Relaxed structures: Sr2AlTaO6

In Sr2AlTaO6, one O atom in 24 was replaced by H or As. All runs used one cell of 40 atoms, in which the atoms and the lattice relaxed.

Sr2AlTaO6 (Fm-3m), relaxed in SOGGA11 (VASP):
{"group": "Fm-3m", "cell": {"a": 7.87}, "sites": [["Al", "4a", 0, 0, 0], ["O", "24e", 0, 0, 0.2461], ["Sr", "8c", 0.25, 0.25, 0.25], ["Ta", "4b", 0, 0, 0.5]]}

H substituting for O in Sr2AlTaO6 (Fm-3m), 1 in 24, spin-polarized, relaxed in r2SCAN (VASP):
{"group": "P4mm", "cell": {"a": 7.791, "c": 7.812}, "sites": [["Al", "1a", 0, 0, 0.0007], ["Al", "1b", 0.5, 0.5, 0.0133], ["Al", "2c", 0, 0.5, 0.5011], ["H", "1b", 0.5, 0.5, 0.7521], ["O", "1a", 0, 0, 0.2451], ["O", "1a", 0, 0, 0.7543], ["O", "1b", 0.5, 0.5, 0.245], ["O", "2c", 0, 0.5, 0.2534], ["O", "2c", 0, 0.5, 0.7458], ["O", "4e", 0, 0.2454, 0.0005], ["O", "4e", 0, 0.2543, 0.4994], ["O", "4f", 0.2429, 0.5, 0.5044], ["O", "4f", 0.2579, 0.5, 0.9923], ["Sr", "4d", 0.2474, 0.2474, 0.7489], ["Sr", "4d", 0.2504, 0.2504, 0.2524], ["Ta", "1a", 0, 0, 0.4984], ["Ta", "1b", 0.5, 0.5, 0.5014], ["Ta", "2c", 0, 0.5, 0.9986]]}

H substituting for O in Sr2AlTaO6 (Fm-3m), 1 in 24, spin-polarized, relaxed in PBEsol (VASP) (doubtful):
{"group": "P4mm", "cell": {"a": 7.776, "c": 7.787}, "sites": [["Al", "1a", 0, 0, 0.0005], ["Al", "1b", 0.5, 0.5, 0.0101], ["Al", "2c", 0, 0.5, 0.5017], ["H", "1b", 0.5, 0.5, 0.7507], ["O", "1a", 0, 0, 0.2449], ["O", "1a", 0, 0, 0.7551], ["O", "1b", 0.5, 0.5, 0.2449], ["O", "2c", 0, 0.5, 0.255], ["O", "2c", 0, 0.5, 0.7453], ["O", "4e", 0, 0.2447, 0.0011], ["O", "4e", 0, 0.2551, 0.4996], ["O", "4f", 0.2458, 0.5, 0.5066], ["O", "4f", 0.2584, 0.5, 0.9921], ["Sr", "4d", 0.2466, 0.2466, 0.7504], ["Sr", "4d", 0.2474, 0.2474, 0.2497], ["Ta", "1a", 0, 0, 0.4994], ["Ta", "1b", 0.5, 0.5, 0.4952], ["Ta", "2c", 0, 0.5, 0.9987]]}

H substituting for O in Sr2AlTaO6 (Fm-3m), 1 in 24, spin-polarized, relaxed in SOGGA11 (VASP):
{"group": "P4mm", "cell": {"a": 7.86, "c": 7.903}, "sites": [["Al", "1a", 0, 0, 0.0001], ["Al", "1b", 0.5, 0.5, 0.0142], ["Al", "2c", 0, 0.5, 0.501], ["H", "1b", 0.5, 0.5, 0.7516], ["O", "1a", 0, 0, 0.2459], ["O", "1a", 0, 0, 0.7536], ["O", "1b", 0.5, 0.5, 0.2456], ["O", "2c", 0, 0.5, 0.2531], ["O", "2c", 0, 0.5, 0.7462], ["O", "4e", 0, 0.2457, 0.0003], ["O", "4e", 0, 0.2541, 0.4995], ["O", "4f", 0.2449, 0.5, 0.504], ["O", "4f", 0.2575, 0.5, 0.9939], ["Sr", "4d", 0.248, 0.248, 0.7496], ["Sr", "4d", 0.2485, 0.2485, 0.2512], ["Ta", "1a", 0, 0, 0.4994], ["Ta", "1b", 0.5, 0.5, 0.4969], ["Ta", "2c", 0, 0.5, 0.9988]]}

As substituting for O in Sr2AlTaO6 (Fm-3m), 1 in 24, spin-polarized, relaxed in r2SCAN (VASP):
{"group": "P4mm", "cell": {"a": 7.734, "c": 8.464}, "sites": [["Al", "1a", 0, 0, 0.0236], ["Al", "1b", 0.5, 0.5, 0.0401], ["Al", "2c", 0, 0.5, 0.4674], ["As", "1b", 0.5, 0.5, 0.7687], ["O", "1a", 0, 0, 0.2492], ["O", "1a", 0, 0, 0.7258], ["O", "1b", 0.5, 0.5, 0.2513], ["O", "2c", 0, 0.5, 0.2499], ["O", "2c", 0, 0.5, 0.7711], ["O", "4e", 0, 0.2407, 0.0009], ["O", "4e", 0, 0.2565, 0.495], ["O", "4f", 0.242, 0.5, 0.482], ["O", "4f", 0.2518, 0.5, 0.0324], ["Sr", "4d", 0.2326, 0.2326, 0.7427], ["Sr", "4d", 0.2504, 0.2504, 0.2446], ["Ta", "1a", 0, 0, 0.4888], ["Ta", "1b", 0.5, 0.5, 0.4801], ["Ta", "2c", 0, 0.5, 0.0023]]}

As substituting for O in Sr2AlTaO6 (Fm-3m), 1 in 24, spin-polarized, relaxed in PBEsol (VASP):
{"group": "P4mm", "cell": {"a": 7.744, "c": 8.302}, "sites": [["Al", "1a", 0, 0, 0.0078], ["Al", "1b", 0.5, 0.5, 0.0401], ["Al", "2c", 0, 0.5, 0.4785], ["As", "1b", 0.5, 0.5, 0.7702], ["O", "1a", 0, 0, 0.2488], ["O", "1a", 0, 0, 0.7376], ["O", "1b", 0.5, 0.5, 0.251], ["O", "2c", 0, 0.5, 0.251], ["O", "2c", 0, 0.5, 0.7615], ["O", "4e", 0, 0.2422, 0.9977], ["O", "4e", 0, 0.2551, 0.4987], ["O", "4f", 0.2424, 0.5, 0.4837], ["O", "4f", 0.2512, 0.5, 0.0306], ["Sr", "4d", 0.2339, 0.2339, 0.7419], ["Sr", "4d", 0.2495, 0.2495, 0.2448], ["Ta", "1a", 0, 0, 0.4899], ["Ta", "1b", 0.5, 0.5, 0.4815], ["Ta", "2c", 0, 0.5, 0.0012]]}

As substituting for O in Sr2AlTaO6 (Fm-3m), 1 in 24, spin-polarized, relaxed in SOGGA11 (VASP):
{"group": "P4mm", "cell": {"a": 7.783, "c": 8.812}, "sites": [["Al", "1a", 0, 0, 0.0413], ["Al", "1b", 0.5, 0.5, 0.0381], ["Al", "2c", 0, 0.5, 0.4513], ["As", "1b", 0.5, 0.5, 0.7609], ["O", "1a", 0, 0, 0.252], ["O", "1a", 0, 0, 0.7139], ["O", "1b", 0.5, 0.5, 0.2475], ["O", "2c", 0, 0.5, 0.2444], ["O", "2c", 0, 0.5, 0.7869], ["O", "4e", 0, 0.2398, 0.0071], ["O", "4e", 0, 0.2575, 0.487], ["O", "4f", 0.2432, 0.5, 0.4702], ["O", "4f", 0.253, 0.5, 0.0306], ["Sr", "4d", 0.2319, 0.2319, 0.7599], ["Sr", "4d", 0.2513, 0.2513, 0.2472], ["Ta", "1a", 0, 0, 0.4878], ["Ta", "1b", 0.5, 0.5, 0.4703], ["Ta", "2c", 0, 0.5, 0.0075]]}
